Relaxed structures: Be2CuGaSe4

In Be2CuGaSe4, a fraction x of the Be atoms was replaced by Zn. Every composition used one cell of 8 atoms with 2 of these sites, and the atoms and the lattice relaxed.

Be2CuGaSe4 (I-42m), relaxed in PBEsol (GPAW):
{"group": "I-42m", "cell": {"a": 5.354, "c": 10.749}, "sites": [["Be", "4d", 0, 0.5, 0.25], ["Cu", "2a", 0, 0, 0], ["Ga", "2b", 0, 0, 0.5], ["Se", "8i", 0.2458, 0.2458, 0.8638]]}

Be2CuGaSe4 (I-42m), relaxed in PBE0 (VASP):
{"group": "I-42m", "cell": {"a": 5.371, "c": 10.796}, "sites": [["Be", "4d", 0, 0.5, 0.25], ["Cu", "2a", 0, 0, 0], ["Ga", "2b", 0, 0, 0.5], ["Se", "8i", 0.2496, 0.2496, 0.8636]]}

BeZnCuGaSe4 (I-4), relaxed in r2SCAN (GPAW):
{"group": "I-4", "cell": {"a": 5.525, "c": 10.906}, "sites": [["Be", "2c", 0, 0.5, 0.25], ["Cu", "2a", 0, 0, 0], ["Ga", "2b", 0, 0, 0.5], ["Se", "8g", 0.2335, 0.7359, 0.1296], ["Zn", "2d", 0, 0.5, 0.75]]}

BeZnCuGaSe4 (I-4), relaxed in PBE0 (VASP):
{"group": "I-4", "cell": {"a": 5.536, "c": 10.903}, "sites": [["Be", "2c", 0, 0.5, 0.25], ["Cu", "2a", 0, 0, 0], ["Ga", "2b", 0, 0, 0.5], ["Se", "8g", 0.2322, 0.2664, 0.3702], ["Zn", "2d", 0, 0.5, 0.75]]}

BeZnCuGaSe4 (I-4), relaxed in HSE06 (VASP):
{"group": "I-4", "cell": {"a": 5.543, "c": 10.917}, "sites": [["Be", "2c", 0, 0.5, 0.25], ["Cu", "2a", 0, 0, 0], ["Ga", "2b", 0, 0, 0.5], ["Se", "8g", 0.2321, 0.2666, 0.3702], ["Zn", "2d", 0, 0.5, 0.75]]}

Zn2CuGaSe4 (I-42m), relaxed in PBEsol (GPAW):
{"group": "I-42m", "cell": {"a": 5.615, "c": 11.175}, "sites": [["Cu", "2a", 0, 0, 0], ["Ga", "2b", 0, 0, 0.5], ["Se", "8i", 0.2466, 0.2466, 0.8769], ["Zn", "4d", 0, 0.5, 0.25]]}

Zn2CuGaSe4 (I-42m), relaxed in PBE0 (VASP):
{"group": "I-42m", "cell": {"a": 5.671, "c": 11.229}, "sites": [["Cu", "2a", 0, 0, 0], ["Ga", "2b", 0, 0, 0.5], ["Se", "8i", 0.2485, 0.2485, 0.3775], ["Zn", "4d", 0, 0.5, 0.25]]}

Zn2CuGaSe4 (I-42m), relaxed in HSE06 (VASP):
{"group": "I-42m", "cell": {"a": 5.677, "c": 11.247}, "sites": [["Cu", "2a", 0, 0, 0], ["Ga", "2b", 0, 0, 0.5], ["Se", "8i", 0.2485, 0.2485, 0.3775], ["Zn", "4d", 0, 0.5, 0.25]]}
